Relaxed crystal structures

MnScO3 (R3), relaxed in r2SCAN+U:
{"group": "R3", "cell": {"a": 5.19, "c": 13.996}, "sites": [["Mn", "3a", 0, 0, 0.367], ["Sc", "3a", 0, 0, 0.6437], ["Mn", "3a", 0, 0, 0.1532], ["Sc", "3a", 0, 0, 0.8542], ["O", "9b", 0.2821, -0.0179, 0.2404], ["O", "9b", 0.6689, 0.9506, 0.7499]]}

Sc2O3 (R-3c), relaxed in r2SCAN+U:
{"group": "R-3c", "cell": {"a": 5.332, "c": 14.223}, "sites": [["Sc", "12c", 0, 0, 0.3559], ["O", "18e", 0.2992, 0, 0.25]]}

MnScO3 (R-3), relaxed in r2SCAN+U:
{"group": "R-3", "cell": {"a": 5.2, "c": 28.381}, "sites": [["Mn", "6c", 0, 0, 0.0707], ["Sc", "6c", 0, 0, 0.1765], ["Mn", "6c", 0, 0, 0.3278], ["Sc", "6c", 0, 0, 0.428], ["O", "18f", 0.3043, 0.0011, 0.1241], ["O", "18f", 0.6914, 0.9827, 0.3704]]}
